Relaxed structures from a DFT study of Zr on Ge's site at the coherent twin boundary on (111) in Ge (Fd-3m)

They can include metastable forms, forms that only their symmetry keeps from distorting, and reference structures, such as a clean host or a free molecule. Many lattices were held, and may come from another functional. Learned potentials proposed many of the starting structures, and made any amorphous part.

A periodic cell with the fault and a point defect at one site (239 Ge and 1 Zr atoms), relaxed in r2SCAN:
240
Lattice="12.0491 -6.9566 0 0 13.9131 0 0 0 32.8123" pbc="T T T"
Ge 4.015 0.03 0.079
Ge 2.032 3.465 0.08
Ge 5.999 3.465 0.08
Ge 10.036 -3.475 2.432
Ge 0 0.003 2.449
Ge 8.028 0.003 2.449
Ge 12.044 0.004 2.432
Ge 10.043 3.481 2.432
Ge 4.014 6.955 2.449
Ge 8.034 6.96 2.432
Ge 2.007 10.433 2.432
Ge 6.023 10.432 2.432
Ge 4.015 0.115 2.569
Ge 2.105 3.423 2.569
Ge 5.925 3.423 2.569
Ge 2.019 -1.163 3.239
Ge 6.012 -1.163 3.239
Ge 10.039 -1.157 3.25
Ge 0 2.333 3.239
Ge 8.031 2.334 3.24
Ge 1.996 5.791 3.239
Ge 6.034 5.792 3.24
Ge 10.04 5.799 3.249
Ge 4.016 9.277 3.25
Ge 8.032 -4.636 3.252
Ge -0.001 9.277 3.252
Ge 4.016 2.321 3.8
Ge 8.031 -4.636 5.705
Ge 11.933 -4.628 5.684
Ge 6.075 -1.261 5.684
Ge 10.045 -1.162 5.705
Ge 8.145 2.329 5.685
Ge 12.047 2.321 5.705
Ge 10.035 5.796 5.704
Ge 1.943 5.896 5.685
Ge 6.087 5.894 5.685
Ge 4.015 9.284 5.705
Ge 1.956 12.652 5.684
Ge 1.795 1.04 6.421
Ge 6.232 1.041 6.42
Ge 4.015 4.881 6.421
Ge 8.075 -2.356 6.544
Ge 4.016 -2.315 6.53
Ge 10.093 1.141 6.544
Ge 0.001 4.639 6.529
Ge 8.032 4.64 6.53
Ge 12.004 4.602 6.545
Ge 9.985 8.099 6.544
Ge 1.995 8.176 6.545
Ge 6.033 8.175 6.544
Zr 4.014 2.32 6.781
Ge 1.944 1.125 8.929
Ge 6.087 1.125 8.929
Ge 4.015 4.714 8.929
Ge 8.034 -2.321 9.015
Ge 12.036 -2.311 9.004
Ge 10.045 1.161 9.015
Ge 8.042 4.646 9.004
Ge 12.045 4.635 9.016
Ge 2.004 8.123 9.016
Ge 6.026 8.123 9.016
Ge 10.034 8.117 9.015
Ge 4.015 11.583 9.004
Ge 4.015 2.321 9.748
Ge 8.031 -4.636 9.848
Ge 12.043 -4.625 9.825
Ge 6.014 -1.167 9.825
Ge 10.033 -1.155 9.842
Ge 8.034 2.332 9.825
Ge 12.047 2.321 9.848
Ge 1.994 5.796 9.826
Ge 6.034 5.796 9.826
Ge 10.043 5.801 9.842
Ge 4.014 9.27 9.842
Ge 2.014 12.746 9.826
Ge 4.015 2.32 12.246
Ge 8.031 -4.636 12.299
Ge 12.046 -4.638 12.282
Ge 2.004 -1.158 12.283
Ge 6.026 -1.158 12.282
Ge 10.041 -1.158 12.295
Ge 8.033 2.319 12.282
Ge 12.048 2.321 12.299
Ge 2.008 5.802 12.283
Ge 6.022 5.801 12.283
Ge 10.038 5.798 12.295
Ge 4.015 9.279 12.295
Ge 12.047 -6.955 13.107
Ge 6.022 -3.475 13.112
Ge 10.04 -3.478 13.112
Ge 4.015 0.002 13.088
Ge 8.031 0.002 13.107
Ge 2.007 3.479 13.087
Ge 6.022 3.479 13.088
Ge 10.038 3.479 13.113
Ge -0.001 6.957 13.112
Ge 4.015 6.958 13.108
Ge 8.029 6.957 13.113
Ge 2.006 10.438 13.113
Ge 12.048 -6.955 15.567
Ge 6.023 -3.475 15.571
Ge 10.042 -3.478 15.571
Ge 4.015 0.01 15.556
Ge 8.031 0.002 15.567
Ge 2.014 3.476 15.556
Ge 6.016 3.476 15.556
Ge 10.037 3.478 15.571
Ge 0.001 6.957 15.571
Ge 4.015 6.958 15.568
Ge 8.029 6.957 15.571
Ge 2.007 10.439 15.571
Ge 4.014 -2.311 16.385
Ge 8.032 -2.317 16.39
Ge 2.006 1.161 16.386
Ge 6.022 1.161 16.386
Ge 10.039 1.159 16.39
Ge 0.004 4.635 16.384
Ge 4.014 4.638 16.386
Ge 8.025 4.635 16.385
Ge 12.046 4.639 16.39
Ge 2.007 8.118 16.39
Ge 6.021 8.118 16.39
Ge 10.038 8.116 16.39
Ge 4.015 -2.313 18.847
Ge 2.007 1.161 18.847
Ge 6.022 1.161 18.847
Ge 0.002 4.636 18.847
Ge 4.015 4.638 18.847
Ge 8.027 4.636 18.847
Ge 10.039 -5.797 18.85
Ge 8.032 -2.318 18.85
Ge 10.04 1.159 18.85
Ge 12.046 4.639 18.85
Ge 2.007 8.118 18.85
Ge 6.022 8.118 18.85
Ge 8.03 -4.637 19.67
Ge 12.047 -4.639 19.669
Ge 2.005 -1.158 19.669
Ge 6.023 -1.158 19.669
Ge 10.041 -1.161 19.668
Ge 4.014 2.319 19.668
Ge 8.03 2.318 19.669
Ge 12.047 2.319 19.67
Ge 2.008 5.798 19.669
Ge 6.021 5.798 19.669
Ge 10.036 5.796 19.668
Ge 4.014 9.279 19.668
Ge 8.032 -4.637 22.128
Ge 2.006 -1.157 22.128
Ge 6.025 -1.157 22.128
Ge 10.042 -1.16 22.127
Ge 0 2.318 22.127
Ge 4.015 2.32 22.126
Ge 8.031 2.318 22.128
Ge 2.009 5.798 22.127
Ge 6.022 5.798 22.128
Ge 10.038 5.797 22.127
Ge -0.001 9.276 22.128
Ge 4.015 9.278 22.127
Ge 6.022 3.478 22.95
Ge 6.023 -3.476 22.951
Ge 10.04 -3.479 22.951
Ge 4.015 0.001 22.95
Ge 8.033 -0.001 22.954
Ge 2.007 3.478 22.95
Ge 10.038 3.478 22.951
Ge 0 6.956 22.951
Ge 4.015 6.959 22.954
Ge 8.03 6.956 22.951
Ge 12.045 6.956 22.954
Ge 2.006 10.437 22.951
Ge 6.023 -3.475 25.432
Ge 10.042 -3.48 25.433
Ge 4.015 0.002 25.431
Ge 8.034 -0.001 25.437
Ge 2.008 3.477 25.431
Ge 6.021 3.478 25.43
Ge 10.037 3.477 25.433
Ge 0.001 6.955 25.432
Ge 4.015 6.96 25.437
Ge 8.029 6.955 25.433
Ge 12.044 6.955 25.437
Ge 2.007 10.438 25.433
Ge 8.032 -4.637 26.252
Ge 2.009 -1.156 26.258
Ge 6.023 -1.156 26.258
Ge 10.046 -1.162 26.261
Ge 0.002 2.319 26.258
Ge 4.015 2.32 26.258
Ge 8.029 2.319 26.258
Ge 2.009 5.795 26.258
Ge 6.022 5.795 26.258
Ge 10.034 5.795 26.261
Ge -0.001 9.276 26.252
Ge 4.016 9.282 26.261
Ge 8.031 -4.638 28.708
Ge 2.008 -1.153 28.717
Ge 6.021 -1.153 28.717
Ge 10.049 -1.165 28.721
Ge 0.004 2.318 28.717
Ge 4.014 2.319 28.716
Ge 8.025 2.318 28.717
Ge 12.047 2.319 28.708
Ge 2.011 5.793 28.717
Ge 6.018 5.792 28.717
Ge 10.029 5.791 28.721
Ge 4.014 9.287 28.721
Ge 10.041 -5.797 29.524
Ge 8.031 -2.317 29.524
Ge 2.012 1.163 29.548
Ge 6.019 1.163 29.548
Ge 10.038 1.159 29.524
Ge 4.015 4.633 29.548
Ge 2.008 8.116 29.524
Ge 6.022 8.115 29.524
Ge -0.001 11.596 29.524
Ge 4.015 -2.303 29.552
Ge 0.012 4.631 29.552
Ge 8.019 4.631 29.553
Ge 10.043 -5.797 31.98
Ge 4.015 -2.288 32.021
Ge 8.03 -2.314 31.98
Ge 2.018 1.167 32.013
Ge 6.011 1.167 32.013
Ge 10.035 1.159 31.98
Ge 0.025 4.624 32.021
Ge 4.015 4.625 32.013
Ge 8.005 4.623 32.022
Ge 2.009 8.114 31.98
Ge 6.02 8.113 31.98
Ge 0 11.599 31.979
Ge 10.039 -3.475 32.792
Ge 0.002 0.003 32.803
Ge 8.028 0.003 32.804
Ge 12.046 0.002 32.792
Ge 10.042 3.481 32.792
Ge 4.015 6.953 32.804
Ge 8.034 6.958 32.792
Ge 2.008 10.434 32.792
Ge 6.023 10.434 32.792

A periodic cell with the fault and a point defect at one site (239 Ge and 1 Zr atoms), relaxed in r2SCAN:
240
Lattice="12.0491 -6.9566 0 0 13.9131 0 0 0 32.8123" pbc="T T T"
Ge 10.011 -3.469 2.443
Ge 4.016 -0.154 2.387
Ge 0 0 2.444
Ge 8.03 0 2.444
Ge 12.026 0.022 2.442
Ge 10.071 3.487 2.442
Ge 1.874 3.554 2.387
Ge 6.162 3.557 2.386
Ge 4.015 6.954 2.444
Ge 8.055 6.978 2.442
Ge 2.002 10.404 2.443
Ge 6.032 10.403 2.442
Ge 8.033 -4.637 3.268
Ge 12.001 -4.633 3.263
Ge 6.042 -1.205 3.263
Ge 10.036 -1.157 3.268
Zr 4.018 2.321 3.259
Ge 8.081 2.324 3.263
Ge 1.978 5.835 3.263
Ge 6.054 5.836 3.263
Ge 10.044 5.799 3.268
Ge 0.001 9.275 3.268
Ge 4.017 9.27 3.267
Ge 1.989 12.71 3.263
Ge 2.01 -1.161 5.726
Ge 6.021 -1.162 5.725
Ge 10.038 -1.159 5.725
Ge 0 2.32 5.726
Ge 8.031 2.321 5.726
Ge 2.005 5.794 5.726
Ge 6.026 5.794 5.726
Ge 10.042 5.797 5.725
Ge -0.001 9.275 5.725
Ge 4.015 9.272 5.725
Ge 8.032 9.274 5.725
Ge 4.015 2.318 5.88
Ge 10.043 -5.796 6.547
Ge 8.031 -2.319 6.547
Ge 12.047 -2.318 6.55
Ge 10.04 1.161 6.547
Ge 8.035 4.639 6.55
Ge 2.007 8.114 6.547
Ge 6.026 8.114 6.547
Ge 0.002 11.594 6.547
Ge 4.016 11.591 6.55
Ge 1.988 1.147 6.595
Ge 6.045 1.147 6.595
Ge 4.016 4.661 6.594
Ge 8.033 -2.321 9.027
Ge 10.042 1.158 9.027
Ge -0.001 4.636 9.03
Ge 8.032 4.637 9.03
Ge 12.047 4.635 9.027
Ge 2.007 8.116 9.027
Ge 6.024 8.117 9.027
Ge 10.038 8.115 9.027
Ge 4.016 11.593 9.03
Ge 1.991 1.149 9.065
Ge 6.04 1.149 9.065
Ge 4.016 4.656 9.065
Ge 10.039 -1.161 9.85
Ge 4.015 2.317 9.849
Ge 12.047 2.317 9.85
Ge 10.04 5.796 9.849
Ge 4.014 9.273 9.849
Ge 8.031 9.274 9.85
Ge 12.037 -4.636 9.864
Ge 6.025 -1.172 9.864
Ge 8.042 2.321 9.864
Ge 1.998 5.803 9.864
Ge 6.032 5.803 9.863
Ge 2.004 12.741 9.864
Ge 12.043 -4.636 12.316
Ge 6.023 -1.166 12.316
Ge 10.038 -1.16 12.306
Ge 4.015 2.317 12.305
Ge 8.036 2.321 12.315
Ge 2.002 5.798 12.316
Ge 6.028 5.798 12.315
Ge 10.041 5.796 12.305
Ge -0.001 9.274 12.306
Ge 4.015 9.273 12.306
Ge 8.032 9.274 12.306
Ge 2.007 12.747 12.316
Ge 10.035 -3.477 13.128
Ge 4.014 -0.001 13.125
Ge 8.031 -0.002 13.125
Ge 12.043 0.001 13.128
Ge 2.006 3.476 13.125
Ge 6.022 3.476 13.125
Ge 10.043 3.479 13.127
Ge 4.014 6.955 13.125
Ge 8.035 6.957 13.127
Ge 12.047 6.955 13.124
Ge 2.006 10.428 13.128
Ge 6.022 10.428 13.128
Ge 10.037 -3.478 15.584
Ge 4.014 -0.001 15.582
Ge 8.031 -0.002 15.582
Ge 12.045 0 15.583
Ge 2.006 3.477 15.582
Ge 6.022 3.477 15.581
Ge 10.041 3.478 15.583
Ge 4.014 6.955 15.582
Ge 8.033 6.956 15.583
Ge 12.047 6.955 15.581
Ge 2.006 10.431 15.584
Ge 6.023 10.431 15.583
Ge 8.029 -2.32 16.4
Ge 12.046 -2.32 16.397
Ge 2.005 1.157 16.399
Ge 6.022 1.158 16.398
Ge 10.037 1.159 16.4
Ge 4.014 4.636 16.398
Ge 8.031 4.636 16.397
Ge 2.005 8.113 16.4
Ge 6.022 8.113 16.4
Ge 10.039 8.115 16.4
Ge -0.001 11.593 16.4
Ge 4.014 11.592 16.397
Ge 8.029 -2.32 18.856
Ge 12.046 -2.32 18.854
Ge 2.006 1.158 18.855
Ge 6.022 1.158 18.855
Ge 10.038 1.158 18.856
Ge 4.014 4.636 18.855
Ge 8.031 4.636 18.853
Ge 12.047 4.636 18.856
Ge 2.006 8.113 18.856
Ge 6.022 8.114 18.856
Ge 10.039 8.115 18.856
Ge 4.014 11.592 18.853
Ge 12.046 -4.639 19.671
Ge 6.02 -1.161 19.67
Ge 10.038 -1.161 19.671
Ge 4.013 2.317 19.671
Ge 8.029 2.318 19.67
Ge 12.046 2.317 19.671
Ge 2.004 5.794 19.671
Ge 6.022 5.794 19.671
Ge 10.038 5.795 19.671
Ge 4.013 9.273 19.671
Ge 8.03 9.273 19.671
Ge 2.006 12.751 19.671
Ge 12.048 -4.637 22.124
Ge 6.021 -1.16 22.124
Ge 10.039 -1.16 22.125
Ge 4.014 2.318 22.126
Ge 8.03 2.32 22.124
Ge 12.047 2.318 22.125
Ge 2.005 5.795 22.124
Ge 6.024 5.795 22.124
Ge 10.039 5.796 22.125
Ge 4.014 9.274 22.125
Ge 8.031 9.275 22.125
Ge 2.008 12.752 22.124
Ge 10.038 -3.48 22.945
Ge -0.001 0 22.94
Ge 4.013 -0.001 22.947
Ge 8.028 0 22.94
Ge 12.046 -0.001 22.945
Ge 2.006 3.477 22.947
Ge 6.021 3.477 22.946
Ge 10.038 3.477 22.945
Ge 4.014 6.953 22.94
Ge 8.03 6.955 22.945
Ge 2.005 10.433 22.945
Ge 6.022 10.433 22.945
Ge 10.038 -3.479 25.422
Ge 0.001 0.001 25.415
Ge 4.014 0 25.424
Ge 8.027 0.001 25.415
Ge 12.046 -0.001 25.422
Ge 2.006 3.477 25.424
Ge 6.022 3.477 25.424
Ge 10.039 3.478 25.422
Ge 4.014 6.952 25.415
Ge 8.031 6.956 25.422
Ge 2.006 10.433 25.422
Ge 6.022 10.434 25.422
Ge 8.031 -4.638 26.244
Ge 12.047 -4.638 26.242
Ge 2.006 -1.16 26.242
Ge 6.024 -1.159 26.242
Ge 10.034 -1.156 26.235
Ge 4.015 2.319 26.247
Ge 8.032 2.318 26.242
Ge 12.048 2.318 26.244
Ge 2.007 5.797 26.242
Ge 6.023 5.797 26.242
Ge 10.045 5.8 26.234
Ge 4.015 9.269 26.235
Ge 12.047 -4.638 28.696
Ge 6.022 -1.16 28.696
Ge 10.028 -1.154 28.686
Ge 4.015 2.318 28.702
Ge 8.031 2.319 28.696
Ge 12.047 2.318 28.699
Ge 2.006 5.796 28.696
Ge 6.023 5.796 28.696
Ge 10.051 5.803 28.685
Ge 4.014 9.262 28.686
Ge 8.031 9.275 28.699
Ge 2.007 12.752 28.696
Ge 10.041 -5.795 29.516
Ge 8.029 -2.319 29.516
Ge 12.035 -2.312 29.492
Ge 2.006 1.159 29.518
Ge 6.024 1.159 29.519
Ge 10.038 1.161 29.516
Ge 4.015 4.638 29.518
Ge 8.045 4.645 29.491
Ge 2.006 8.114 29.516
Ge 6.024 8.114 29.516
Ge 0.001 11.594 29.516
Ge 4.015 11.579 29.492
Ge 12.025 -2.306 31.941
Ge 8.055 4.65 31.94
Ge 4.015 11.567 31.941
Ge 10.041 -5.796 31.975
Ge 8.03 -2.319 31.975
Ge 2.005 1.157 31.976
Ge 6.025 1.158 31.977
Ge 10.038 1.161 31.975
Ge 4.015 4.639 31.977
Ge 2.006 8.114 31.975
Ge 6.024 8.113 31.975
Ge 0.001 11.594 31.975
Ge 10.038 -3.477 32.794
Ge 4.016 -0.037 32.756
Ge 8.033 -0.001 32.797
Ge 12.046 0.002 32.793
Ge 1.976 3.496 32.756
Ge 6.057 3.497 32.756
Ge 10.043 3.48 32.793
Ge 4.016 6.958 32.797
Ge 8.035 6.958 32.793
Ge 12.048 6.956 32.797
Ge 2.008 10.432 32.794
Ge 6.024 10.431 32.793

A periodic cell with the fault and a point defect at one site (239 Ge and 1 Zr atoms), relaxed in r2SCAN:
240
Lattice="12.0491 -6.9566 0 0 13.9131 0 0 0 32.8123" pbc="T T T"
Ge 0.003 0.002 0.486
Ge 6.034 -3.482 2.431
Ge 9.976 -3.375 2.413
Ge 4.137 0.007 2.413
Ge 8.034 0.001 2.428
Ge 9.988 3.372 2.412
Ge 6.019 3.475 2.431
Ge 2.075 3.579 2.413
Ge 0.001 6.967 2.431
Ge 4.018 6.957 2.428
Ge 7.915 6.963 2.413
Ge 2.065 10.327 2.413
Ge 2.213 -1.276 3.112
Ge 0.001 2.554 3.111
Ge 9.838 5.68 3.115
Ge 8.037 -4.638 3.254
Ge 6.084 -1.179 3.264
Ge 10.03 -1.098 3.264
Ge 4.017 2.319 3.254
Ge 7.988 2.28 3.265
Ge 5.968 5.778 3.265
Ge 2.021 5.858 3.264
Ge 4.064 9.234 3.265
Ge 0.002 9.279 3.254
Zr 0.002 0.001 3.393
Ge 2.027 -1.17 5.641
Ge 0 2.34 5.64
Ge 10.022 5.786 5.642
Ge 8.029 -4.636 5.706
Ge 6.033 -1.157 5.714
Ge 10.035 -1.153 5.714
Ge 4.02 2.321 5.706
Ge 8.03 2.311 5.715
Ge 2.014 5.803 5.714
Ge 6.017 5.799 5.715
Ge 0 9.271 5.706
Ge 4.019 9.267 5.715
Ge 10.048 -5.8 6.499
Ge 4.024 -2.322 6.527
Ge 8.035 -2.321 6.543
Ge 2.003 1.156 6.499
Ge 6.022 1.16 6.543
Ge 10.044 1.162 6.543
Ge 0.001 4.645 6.527
Ge 4.016 4.635 6.543
Ge 8.028 4.635 6.528
Ge 2.007 8.119 6.543
Ge 6.029 8.117 6.543
Ge 0.001 11.601 6.499
Ge 10.046 -5.8 8.993
Ge 4.014 -2.317 9.01
Ge 8.034 -2.32 9.02
Ge 2.005 1.157 8.993
Ge 6.024 1.159 9.02
Ge 10.042 1.161 9.02
Ge 0 4.634 9.01
Ge 4.016 4.637 9.02
Ge 8.036 4.639 9.011
Ge 2.008 8.117 9.02
Ge 6.026 8.116 9.02
Ge 0 11.599 8.993
Ge 8.038 -4.641 9.833
Ge 2.004 -1.158 9.827
Ge 6.023 -1.161 9.838
Ge 10.042 -1.16 9.838
Ge 0 2.314 9.827
Ge 4.01 2.315 9.833
Ge 8.032 2.32 9.838
Ge 2.006 5.796 9.838
Ge 6.025 5.796 9.838
Ge 10.044 5.799 9.828
Ge 0 9.281 9.833
Ge 4.016 9.276 9.838
Ge 8.037 -4.64 12.292
Ge 2.007 -1.159 12.288
Ge 6.024 -1.16 12.295
Ge 10.043 -1.16 12.295
Ge 0 2.317 12.288
Ge 4.013 2.316 12.292
Ge 8.033 2.32 12.295
Ge 2.007 5.797 12.295
Ge 6.026 5.796 12.295
Ge 10.043 5.798 12.288
Ge 0 9.281 12.292
Ge 4.017 9.277 12.295
Ge 6.027 -3.48 13.112
Ge 10.043 -3.479 13.112
Ge 0 0 13.11
Ge 4.014 -0.002 13.112
Ge 8.033 0 13.113
Ge 2.006 3.477 13.112
Ge 6.021 3.476 13.112
Ge 10.04 3.48 13.113
Ge 0 6.959 13.112
Ge 4.016 6.956 13.113
Ge 8.034 6.955 13.112
Ge 2.008 10.437 13.112
Ge 6.026 -3.48 15.574
Ge 10.042 -3.479 15.573
Ge 0 0 15.571
Ge 4.015 -0.001 15.573
Ge 8.033 -0.001 15.573
Ge 2.007 3.477 15.573
Ge 6.023 3.477 15.574
Ge 10.041 3.479 15.573
Ge 0 6.958 15.573
Ge 4.016 6.956 15.573
Ge 8.033 6.955 15.573
Ge 2.008 10.436 15.573
Ge 4.016 -2.32 16.393
Ge 8.033 -2.32 16.395
Ge 2.007 1.158 16.393
Ge 6.023 1.158 16.395
Ge 10.039 1.16 16.395
Ge -0.001 4.638 16.393
Ge 4.014 4.637 16.395
Ge 8.031 4.636 16.393
Ge 2.008 8.116 16.394
Ge 6.024 8.114 16.394
Ge 10.04 8.115 16.393
Ge -0.001 11.594 16.393
Ge 10.041 -5.798 18.853
Ge 4.016 -2.319 18.854
Ge 8.033 -2.319 18.856
Ge 2.007 1.159 18.853
Ge 6.024 1.158 18.856
Ge 10.04 1.16 18.856
Ge -0.001 4.638 18.854
Ge 4.015 4.638 18.856
Ge 8.032 4.637 18.854
Ge 2.008 8.116 18.856
Ge 6.024 8.115 18.856
Ge -0.001 11.594 18.853
Ge 12.048 -4.638 19.673
Ge 6.023 -1.161 19.676
Ge 10.041 -1.16 19.676
Ge 4.014 2.317 19.673
Ge 8.031 2.319 19.676
Ge 2.006 5.796 19.676
Ge 6.024 5.795 19.676
Ge 10.04 5.796 19.673
Ge -0.001 9.276 19.674
Ge 4.016 9.276 19.676
Ge 8.033 9.274 19.673
Ge 2.007 12.753 19.673
Ge 8.036 -4.639 22.131
Ge 2.008 -1.158 22.13
Ge 6.024 -1.161 22.135
Ge 10.043 -1.159 22.135
Ge 0 2.318 22.131
Ge 4.014 2.318 22.131
Ge 8.032 2.321 22.135
Ge 2.006 5.798 22.135
Ge 6.026 5.796 22.135
Ge 10.042 5.798 22.13
Ge 0.001 9.279 22.131
Ge 4.018 9.278 22.135
Ge 6.03 -3.481 22.959
Ge 10.042 -3.48 22.957
Ge -0.001 0 22.956
Ge 4.013 -0.001 22.957
Ge 8.032 0 22.952
Ge 2.006 3.476 22.957
Ge 6.018 3.475 22.959
Ge 10.041 3.481 22.957
Ge -0.001 6.963 22.96
Ge 4.016 6.957 22.952
Ge 8.035 6.956 22.957
Ge 2.007 10.438 22.957
Ge 6.035 -3.484 25.442
Ge 10.046 -3.482 25.438
Ge 0 0 25.438
Ge 4.01 -0.002 25.438
Ge 8.033 0 25.431
Ge 2.003 3.474 25.438
Ge 6.014 3.473 25.442
Ge 10.043 3.485 25.439
Ge 0 6.969 25.443
Ge 4.017 6.957 25.431
Ge 8.039 6.955 25.438
Ge 2.007 10.442 25.438
Ge 6.024 -1.159 26.249
Ge 10.044 -1.159 26.25
Ge 8.034 2.321 26.249
Ge 2.008 5.797 26.25
Ge 6.027 5.797 26.249
Ge 4.018 9.278 26.249
Ge 8.047 -4.644 26.276
Ge 2.004 -1.155 26.273
Ge 0.001 2.314 26.273
Ge 4.004 2.312 26.276
Ge 10.047 5.801 26.274
Ge 0.001 9.292 26.276
Ge 8.058 -4.651 28.743
Ge 1.998 -1.152 28.736
Ge 6.021 -1.159 28.702
Ge 10.044 -1.162 28.702
Ge 0.001 2.307 28.736
Ge 3.992 2.305 28.742
Ge 8.035 2.323 28.702
Ge 2.006 5.794 28.702
Ge 6.029 5.797 28.702
Ge 10.053 5.804 28.737
Ge 0.001 9.304 28.743
Ge 4.015 9.28 28.702
Ge 4.015 -2.316 29.526
Ge 8.031 -2.317 29.513
Ge 6.028 1.162 29.513
Ge 10.043 1.158 29.513
Ge 0.002 4.635 29.526
Ge 4.021 4.639 29.513
Ge 8.037 4.64 29.526
Ge 2.009 8.114 29.513
Ge 6.024 8.119 29.513
Ge 10.066 -5.81 29.612
Ge 1.986 1.147 29.612
Ge 0.002 11.623 29.612
Ge 4.015 -2.317 31.984
Ge 8.029 -2.316 31.965
Ge 6.03 1.163 31.965
Ge 10.043 1.155 31.965
Ge 0.001 4.635 31.984
Ge 4.022 4.641 31.965
Ge 8.036 4.64 31.983
Ge 2.009 8.111 31.965
Ge 6.022 8.12 31.965
Ge 10.129 -5.847 32.101
Ge 1.923 1.11 32.1
Ge 0.001 11.695 32.101
Ge 6.026 -3.477 32.786
Ge 10.03 -3.48 32.778
Ge 4.022 0.013 32.778
Ge 8.035 0.001 32.786
Ge 2.022 3.476 32.778
Ge 6.027 3.48 32.786
Ge 10.051 3.471 32.777
Ge 0.002 6.957 32.786
Ge 4.019 6.958 32.786
Ge 8.031 6.969 32.778
Ge 2.002 10.427 32.778
